Relaxed structures: amorphous Ge40As22Se38

A learned potential made each cell by melting and quenching, and DFT then relaxed it at 0 K.

A cell of the glass, with its volume free (22 As, 40 Ge and 38 Se atoms), relaxed in r2SCAN+rVV10:
100
Lattice="13.7293 0 0 0 13.7293 0 0 0 13.7293" pbc="T T T"
Se 0.899 7.877 0.225
Se 1.979 4.51 0.281
Se 8.564 1.494 0.535
Se 11.882 4.925 0.483
Ge 13.603 3.152 0.724
As 13.324 10.632 0.892
As 9.057 10.123 1.048
As 12.129 12.751 1.05
Ge 4.194 10.309 1.219
Ge 2.152 13.287 1.168
As 6.041 4.422 1.332
Ge 7.523 6.446 1.422
Ge 12.388 7.257 1.521
Ge 6.456 0.813 1.881
Ge 2.432 6.54 1.871
Ge 6.712 10.166 2.145
As 0.095 0.409 2.295
As 9.334 3.176 2.26
Ge 9.955 12.048 2.305
Se 9.59 6.407 2.698
Se 3.817 12.926 2.861
Se 6.414 7.854 3.089
Se 2.699 9.366 3.103
As 6.959 3.072 3.158
Ge 13.659 3.706 3.207
Se 0.419 6.058 3.395
Ge 8.012 13.173 3.413
As 10.591 1.378 3.541
Se 2.009 2.476 3.717
Se 11.096 10.884 4.033
Ge 2.415 11.472 4.224
Se 4.018 5.344 4.294
As 7.08 11.136 4.412
As 0.244 12.802 4.353
Ge 8.388 7.284 4.7
Ge 0.005 8.436 4.757
Ge 9.142 9.74 4.814
Ge 11.952 2.959 4.922
As 8.639 1.205 5.027
Ge 6.292 4.818 5.128
As 1.665 0.853 5.459
Se 10.036 4.333 5.605
Ge 3.901 7.326 5.713
Se 11.729 7.292 5.764
Ge 5.053 9.627 5.806
As 3.33 11.262 6.493
Se 5.709 0.64 6.562
Se 1.571 7.458 6.565
Se 13.385 10.596 6.592
Ge 13.72 2.257 6.654
Ge 5.347 3.042 6.8
Se 9.73 0.636 7.119
As 1.63 4.229 7.099
Se 9.646 10.243 7.189
Ge 11.743 9.046 7.312
Ge 9.599 2.99 7.54
Se 5.1 6.45 7.686
Ge 1.715 9.713 7.763
Ge 5.814 8.735 8.056
Se 3.326 2.921 8.158
Se 13.162 0.619 8.333
As 7.301 3.436 8.56
Ge 5.792 0.113 8.866
Se 11.281 3.977 8.933
Se 9.157 6.661 8.851
Ge 8.223 8.92 9.041
Se 7.052 11.85 9.112
As 0.563 5.159 9.19
Se 12.127 8.212 9.479
Se 4.096 9.77 9.712
Se 0.492 11.616 9.795
Ge 12.484 2.201 9.945
Se 3.622 13.662 9.862
As 7.383 1.548 10.102
Ge 7.768 5.337 10.208
Se 2.449 6.16 10.598
Ge 0.299 9.337 10.571
Se 0.764 3.264 10.702
Ge 5.985 10.708 10.962
Se 5.892 6.268 11.312
As 10.839 11.352 11.359
As 5.631 2.588 11.475
Ge 2.639 8.601 11.461
Ge 8.026 9.339 11.574
As 0.783 13.067 11.692
Se 11.131 1.525 11.755
Ge 11.972 5.769 11.823
Ge 4.503 0.469 12.014
Se 9.003 4.416 12.049
Ge 12.133 13.167 12.344
Ge 12.407 9.805 12.432
Ge 0.755 5.953 12.455
As 8.75 11.451 12.695
Se 5.455 12.187 12.842
Se 11.05 7.868 12.937
Ge 6.804 7.738 13.084
Ge 7.22 3.283 13.216
As 1.622 11.406 13.375
Se 2.981 1.381 13.596
Se 4.485 8.056 13.713

A cell of the glass, with its volume free (22 As, 40 Ge and 38 Se atoms), relaxed in r2SCAN+rVV10:
100
Lattice="13.7432 0 0 0 13.7432 0 0 0 13.7432" pbc="T T T"
Se 5.957 12.615 0.125
As 5.457 8.906 0.176
Se 0.365 4.601 0.41
Se 9.758 0.454 0.723
Ge 13.513 8.754 0.759
As 6.825 5.467 0.981
Ge 3.3 6.115 1.12
Se 9.931 10.581 1.093
Se 10.408 4.175 1.163
Se 13.151 1.407 1.552
Ge 0.904 6.598 1.65
As 2.701 10.506 1.845
Ge 12.839 12.82 1.776
As 5.355 7.205 1.943
Ge 4.478 12.206 1.898
Se 3.378 3.904 2.166
Ge 9.242 6.259 2.18
Se 3.319 0.643 2.395
Ge 9.01 12.553 2.482
Se 6.852 1.916 2.569
Ge 5.715 4.004 2.568
Ge 10.957 1.627 2.743
Se 11.433 7.323 2.918
As 0.72 11.424 3.066
Se 8.072 9.06 3.296
Ge 10.547 9.609 3.434
Se 11.226 12.95 3.694
Ge 5.31 0.731 3.958
As 0.555 5.747 3.99
As 5.795 12.07 3.972
Ge 0.195 3.224 4.147
Ge 2.059 13.255 4.126
Ge 8.582 5.237 4.543
Se 6.027 5.12 4.633
As 2.753 6.395 4.849
Se 11.584 3.303 4.952
Ge 12.974 7.725 4.966
Se 3.719 11.743 5.143
Se 2.067 8.671 5.325
Se 8.506 1.325 5.564
Ge 7.91 8.937 5.64
Se 5.532 8.874 5.882
Ge 2.383 1.003 6.127
As 4.77 1.667 6.202
Se 8.709 11.162 6.261
Ge 7.738 3.667 6.374
Se 8.837 6.868 6.361
As 1.172 3.158 6.533
Se 12.528 10.107 6.648
As 2.536 5.219 7.042
As 12.285 6.316 7.209
As 5.742 13.383 7.198
Ge 11.791 3.89 7.253
Ge 1.081 9.329 7.615
Se 1.67 13.091 7.677
Ge 9.08 1.251 7.84
Ge 5.064 4.812 7.887
Ge 0.815 6.774 8.126
Ge 5.368 8.777 8.218
As 13.433 2.493 8.402
Se 9.703 3.535 8.416
Se 10.893 13.464 8.355
Ge 9.537 11.338 8.538
Ge 11.445 9.563 8.649
Ge 3.854 12.671 8.61
Se 4.073 6.942 8.957
As 10.849 7.167 9.033
Ge 7.03 0.595 9.13
Se 3.733 10.306 9.082
Se 3.858 3.16 9.326
Se 7.496 8.633 9.258
Se 7.55 12.091 9.922
Se 13.106 9.803 10.353
Ge 0.028 3.909 10.458
As 0.918 6.213 10.512
Ge 5.175 1.62 10.565
Ge 11.457 0.528 10.9
Se 7.249 5.159 10.889
Ge 12.559 7.481 10.857
As 3.618 13.505 10.896
Ge 0.964 0.254 10.952
Ge 6.685 7.478 11.219
Se 9.019 1.571 11.32
Se 11.533 4.077 11.343
As 10.813 11.962 11.655
As 4.343 7.942 11.841
Se 1.292 2.496 11.893
Ge 4.766 11.442 11.969
Ge 8.569 12.935 12.287
As 3.514 5.694 12.41
Se 1.462 8.919 12.642
Ge 5.702 4.662 12.652
Se 5.534 2.277 12.842
As 11.615 7.633 13.133
Se 7.714 8.587 13.069
Ge 2.491 11.03 13.181
Se 1.021 12.915 13.225
Ge 11.963 5.237 13.401
Ge 8.516 2.507 13.657
As 11.997 11.29 13.715

A cell of the glass, with its volume free (22 As, 40 Ge and 38 Se atoms), relaxed in r2SCAN+rVV10:
100
Lattice="13.7439 0 0 0 13.7439 0 0 0 13.7439" pbc="T T T"
Se 7.909 6.465 0.018
Ge 2.305 2.614 0.1
Ge 0.59 10.939 0.211
Se 7.825 12 0.235
Se 11.331 13.05 0.502
Se 12.87 7.294 0.632
Ge 11.88 10.618 0.552
Ge 0.085 13.447 0.603
Se 4.679 9.962 1.176
Se 7.48 3.215 1.408
Ge 11.078 6.103 1.919
Ge 3.77 12.052 1.907
Ge 6.953 5.517 2.014
Ge 1.692 9.35 2.033
Se 4.713 6.256 2.105
Se 7.792 9.113 2.177
Ge 2.657 1.62 2.355
Se 10.727 2.48 2.431
As 4.814 0.419 2.57
Ge 9.864 8.159 2.849
As 0.462 0.52 2.918
As 13.066 2.769 2.885
Se 11.308 10.221 2.882
Se 8.235 13.518 3.098
Se 1.951 11.493 3.282
As 3.01 3.669 3.734
Ge 13.342 8.958 3.687
Se 12.717 6.511 3.817
Se 8.088 5.621 4.058
Ge 9.958 1.031 4.179
Ge 7.038 9.588 4.416
Se 4.647 9.524 4.48
Ge 4.669 7.056 4.588
Se 2.203 6.965 4.747
As 5.211 3.177 4.798
As 11.652 13.136 4.83
Ge 7.771 11.984 4.902
Ge 4.758 0.746 5.008
As 12.99 2.95 5.344
As 9.912 7.935 5.315
Ge 1.667 2.746 5.557
Ge 11.049 5.689 5.729
Ge 7.499 7.471 5.789
Se 13.272 9.931 5.916
Se 2.536 0.46 5.986
Se 9.207 2.436 5.979
Ge 9.93 11.962 6.212
Se 6.114 13.07 6.346
As 12.743 0.747 6.546
Ge 10.974 9.715 6.59
Ge 2.387 6.398 7.024
Ge 4.517 3.899 7.062
Ge 10.615 1.376 7.608
As 2.108 3.939 7.599
As 12.423 6.707 7.668
As 4.749 6.237 7.832
Ge 5.565 8.998 8.141
Se 1.915 11.694 8.196
Se 8.851 5.145 8.314
Se 7.297 10.822 8.308
Se 9.598 13.079 8.279
Ge 3.671 13.408 8.331
As 8.658 7.556 8.415
As 1.285 8.13 8.392
As 11.046 8.424 8.742
Se 5.751 2.617 8.772
Ge 3.181 9.742 8.783
Se 13.157 3.241 9.205
As 10.979 2.437 9.842
Ge 6.873 4.809 9.845
Ge 12.812 5.51 9.805
Se 2.335 1.032 9.91
Ge 3.738 2.889 10.242
As 3.785 5.434 10.196
Ge 1.459 6.489 10.226
Ge 8.282 10.329 10.408
Se 12.11 0.422 10.58
Se 5.65 8.202 10.574
As 8.021 7.919 10.808
As 10.664 10.841 10.893
Se 6.556 13.688 11.06
Ge 2.66 9.844 11.204
Se 7.831 3.103 11.376
As 10.886 5.886 11.355
Se 0.616 11.046 11.539
Ge 10.407 13.109 11.86
Ge 6.754 11.444 11.951
As 12.16 7.889 12.195
Se 2.004 7.755 12.294
Se 4.479 2.766 12.632
Ge 4.462 10.771 12.642
Se 0.433 1.549 12.834
Ge 8.394 0.503 12.874
As 10.279 9.394 12.877
Ge 3.817 5.94 13.023
Se 11.037 4.172 13.05
Ge 8.599 4.236 13.291
Se 3.438 12.917 13.336
Ge 5.698 0.609 13.432
Se 1.665 4.879 13.687

A cell of the glass, with its volume free (22 As, 40 Ge and 38 Se atoms), relaxed in r2SCAN+rVV10:
100
Lattice="13.7017 0 0 0 13.7017 0 0 0 13.7017" pbc="T T T"
As 2.866 4.662 0.368
Se 9.935 10.481 0.485
Ge 1.579 6.744 0.559
Se 6.066 12.046 0.625
Ge 9.768 8.105 0.717
Se 6.474 2.06 0.758
Se 10.312 13.615 0.854
Ge 2.6 1.009 1.147
Ge 12.512 10.196 1.22
Se 0.45 2.138 1.318
As 10.09 4.046 1.297
Se 1.965 9.023 1.348
Ge 7.562 4.083 1.42
As 5.296 8.19 1.476
Se 2.018 12.472 1.788
Ge 7.683 7.672 1.972
Ge 4.563 2.287 2.208
Ge 12.438 5.636 2.228
Se 11.578 8.012 2.362
As 4.059 4.676 2.481
Ge 8.834 11.402 2.674
Ge 4.869 12.264 2.733
Se 1.082 6.385 3.14
Ge 11.112 13.696 3.128
Se 4.617 9.67 3.306
Ge 13.301 1.243 3.409
Ge 7.581 5.69 3.441
As 1.875 4.117 3.537
Ge 10.171 3.361 3.674
Se 8.455 9.094 3.899
Se 11.035 11.478 3.912
Ge 6.902 13.617 3.925
Ge 9.204 1.155 4.16
Se 5.269 1.73 4.374
Se 1.656 0.69 4.596
Se 12.418 3.127 4.58
Se 0.981 10.578 4.631
As 9.691 5.529 4.723
Se 5.818 6.538 4.902
Ge 6.277 8.908 4.911
Ge 0.929 8.345 5.723
Se 2.565 4.426 5.827
Se 4.154 11.474 6.186
As 10.791 9.099 6.375
As 6.862 13.599 6.432
Ge 1.943 2.204 6.45
Ge 0.285 11.976 6.541
Ge 9.146 0.747 6.578
As 6.415 4.163 6.594
Se 12.48 5.799 6.577
Ge 8.756 4.688 6.858
As 5.618 9.814 7.141
As 13.029 9.657 7.184
Se 10.855 12.858 7.415
Ge 7.338 11.507 7.502
Se 2.598 8.631 7.783
Ge 9.64 10.741 7.837
Ge 2.4 11.118 7.842
Se 13.655 2.192 7.872
Se 3.639 1.49 7.98
Ge 11.16 7.252 8.009
As 9.289 2.611 8.138
Ge 5.519 5.912 8.258
Ge 13.435 4.567 8.424
Se 7.389 7.629 8.407
As 6.803 2.554 8.485
As 2.051 5.319 8.889
As 9.157 6.096 8.89
As 12.677 8.646 9.441
Ge 1.215 7.594 9.532
Se 7.14 12.721 9.597
Ge 1.739 1.586 9.822
Se 3.559 11.337 9.971
Se 13.374 12.616 10.039
Ge 10.954 13.034 10.003
Ge 4.63 13.508 9.95
As 6.545 4.403 10.06
Se 11.803 4.458 10.131
Ge 11.098 2.001 10.236
Se 9.989 10.426 10.19
As 2.218 3.921 10.873
As 4.671 3.296 11.161
Se 4.405 7.222 11.35
Se 6.826 9.471 11.66
Ge 8.16 11.549 11.657
Se 9.199 2.367 11.759
Ge 12.303 7.31 11.847
As 2.155 7.903 11.839
As 12.831 1.712 12.225
Se 9.939 6.998 12.371
As 12.749 12.965 12.375
Se 2.988 0.493 12.504
Ge 4.727 5.207 12.646
Se 12.988 9.509 12.617
Ge 2.765 10.06 12.959
Ge 1.508 12.302 13.039
Ge 5.307 9.98 13.398
Ge 10.725 2.076 13.538
Se 13.248 5.64 13.523
Se 6.957 5.745 13.461

A cell of the glass, with its volume free (22 As, 40 Ge and 38 Se atoms), relaxed in r2SCAN+rVV10:
100
Lattice="13.8526 0 0 0 13.8526 0 0 0 13.8526" pbc="T T T"
Ge 6.241 11.6 0.047
Ge 13.493 12.225 0.042
As 3.004 8.767 0.433
Ge 3.298 3.492 0.516
Ge 9.562 13.09 0.625
As 6.578 7.461 0.72
Ge 5.774 0.44 0.911
Ge 9.069 7.04 0.993
Ge 13.28 7.512 1.044
Ge 13.706 4.002 1.129
Ge 5.254 9.565 1.15
Ge 1.873 12.537 1.197
Se 11.902 11.166 1.441
Se 1.183 6.01 1.576
Se 8.113 11.254 1.667
As 10.3 4.959 1.837
As 5.144 5.978 2.08
Ge 2.04 10.241 2.119
Ge 6.786 4.149 2.152
Ge 13.541 9.642 2.289
Se 2.765 0.449 2.515
Se 12.98 0.838 2.462
Se 9.398 0.62 2.746
Se 5.78 2.143 2.788
Ge 11.656 6.756 2.806
Se 9.686 8.286 3.043
Ge 12.648 3.247 3.413
Se 5.393 9.494 3.608
Ge 7.556 12.82 3.624
Ge 0.963 0.975 4.03
As 8.486 4.377 3.961
Ge 11.32 13.556 4.111
Ge 8.074 6.844 4.323
Ge 3.056 9.744 4.321
Ge 5.528 6.964 4.395
Se 1.06 3.296 4.472
Se 12.862 9.929 4.58
Se 12.436 6.101 4.942
Se 9.003 11.201 4.895
Se 11.195 1.962 5.344
As 2.389 7.587 5.409
Se 3.138 11.887 5.361
Se 6.58 4.308 5.598
Ge 13.782 8.024 5.654
Se 4.492 1.261 5.937
As 0.593 13.703 6.225
Se 8.788 7.464 6.525
Se 8.243 0.659 6.764
As 5.925 11.354 6.824
Ge 12.884 1.671 7.018
Ge 9.051 12.265 6.973
Ge 2.536 1.031 7.336
Ge 7.868 5.429 7.308
Ge 5.987 13.818 7.288
As 2.168 3.488 7.632
Se 11.344 12.176 7.575
Se 9.692 3.972 7.73
As 13.59 4.002 7.717
Ge 3.658 11.51 7.722
As 3.189 7.703 7.758
Se 13.199 8.247 7.919
Se 7.668 11.078 8.547
Ge 1.032 6.521 8.607
Ge 11.581 0.449 8.775
As 2.325 9.786 8.791
As 6.364 5.871 9.164
As 3.189 13.422 9.286
As 5.461 0.465 9.598
Ge 8.945 3.326 9.903
As 6.469 3.505 9.85
Se 2.924 3.555 9.916
Ge 12.766 11.027 9.922
As 12.72 3.808 10.068
Se 13.51 13.544 10.173
Ge 9.524 0.887 10.263
As 8.201 7.037 10.328
As 11.65 6.096 10.35
As 4.122 10.085 10.534
Ge 7.452 12.945 10.752
Ge 1.036 4.45 11.059
Se 1.175 6.835 11.142
Se 4.414 7.809 11.216
As 9.563 5.247 11.361
Se 10.775 11.455 11.388
Ge 6.665 7.907 12.079
Se 7.378 10.15 12.161
Ge 12.053 13.283 12.156
Se 10.866 1.428 12.271
Ge 5.933 3.684 12.291
Se 0.211 10.327 12.358
Ge 2.643 10.437 12.481
Se 4.171 5.173 12.705
Ge 12.026 6.663 12.838
Se 4.604 1.76 12.944
Se 1.084 3.002 13.034
Se 3.081 12.71 13.017
Se 10.194 8.236 13.138
Se 7.783 0.533 13.297
As 11.591 4.412 13.722
Se 7.781 4.082 13.78

A cell of the glass, with its volume free (22 As, 40 Ge and 38 Se atoms), relaxed in r2SCAN+rVV10:
100
Lattice="13.8164 0 0 0 13.8164 0 0 0 13.8164" pbc="T T T"
Ge 7.48 3.472 0.057
As 9.346 5.096 0.142
Ge 2.486 8.883 0.052
Se 6.865 11.456 0.192
Se 12.855 7.135 0.255
Ge 0.037 9.341 0.358
Se 4.514 0.503 0.508
As 1.127 3.556 0.514
Ge 6.787 13.8 0.516
As 10.344 1.247 0.551
Se 10.287 9.815 1.123
Se 3.722 10.544 1.154
Se 2.786 6.874 1.271
Se 12.831 3.456 1.58
Ge 8.357 11.11 2.003
Se 6.521 2.707 2.181
As 1.649 13.548 2.37
Se 0.152 9.763 2.748
Se 8.189 13.429 2.741
Se 6.041 6.34 2.779
Ge 2.066 11.169 2.772
Ge 4.065 0.274 2.946
As 11.952 12.993 3.023
As 9.686 7.114 3.142
Ge 7.188 4.441 3.667
As 9.641 4.714 3.651
As 10.134 0.634 3.913
Se 3.294 3.68 3.909
Se 0.219 5.872 3.86
Ge 7.066 10.218 3.87
Ge 7.452 7.767 4.031
Ge 5.167 11.977 3.996
Ge 0.131 0 4.321
Se 11.32 11.107 4.506
Se 3.177 10.953 4.872
Ge 2.161 5.354 5.129
Se 13.438 2.162 5.222
Se 3.297 7.467 5.164
Ge 3.472 1.684 5.33
As 10.633 7.754 5.446
Ge 13.005 7.169 5.564
Ge 9.772 12.749 5.653
As 7.17 0.995 5.826
As 5.962 4.575 5.838
Ge 9.869 5.422 6.023
As 7.966 11.137 6.043
Se 0.632 9.004 6.098
As 6.017 12.657 6.26
Ge 12.928 10.766 6.357
As 7.288 7.738 6.505
Se 0.405 12.721 6.451
Ge 1.472 2.205 6.777
As 5.418 2.396 6.817
Ge 4.863 7.747 6.969
As 7.745 5.443 7.321
Se 1.547 4.613 7.42
Se 11.347 4.156 7.463
Se 10.476 0.045 7.636
Ge 13.103 5.748 7.56
Se 4.545 9.992 7.728
Ge 8.203 0.765 8.053
Ge 11.338 8.19 8.101
Se 11.621 10.622 8.266
Se 4.449 6.182 8.711
As 3.478 13.317 8.882
Ge 1.572 1.101 9.067
Ge 8.343 10.441 9.143
Se 8.127 2.785 9.284
Ge 5.647 2.899 9.384
Se 9.262 7.991 9.418
Se 12.993 7.03 9.565
As 7.042 13.035 9.58
Ge 5.941 9.796 9.699
Se 13.397 13.8 9.721
Se 1.568 9.689 10.182
As 5.155 0.568 10.396
Ge 5.187 7.589 10.493
Se 2.136 2.881 10.571
Ge 2.721 11.741 10.687
As 9.053 13.537 11.091
Se 11.399 10.53 11.34
Se 1.877 6.135 11.449
Se 12.171 3.677 11.512
As 9.019 5.447 11.542
Ge 10.635 7.434 11.493
Ge 3 8.277 11.541
Se 4.831 10.992 11.537
As 9.032 10.999 11.537
Ge 6.77 6.39 11.999
Ge 13.674 0.183 12.079
Ge 0.397 2.584 12.185
Se 1.769 12.681 12.722
Se 5.579 4.492 12.835
Ge 11.328 13.402 12.781
Ge 8.351 1.256 12.956
Ge 9.048 8.866 12.956
Ge 11.155 3.4 13.644
Ge 12.05 11.097 13.609
Ge 1.115 5.934 13.684
Se 6.885 8.154 13.68
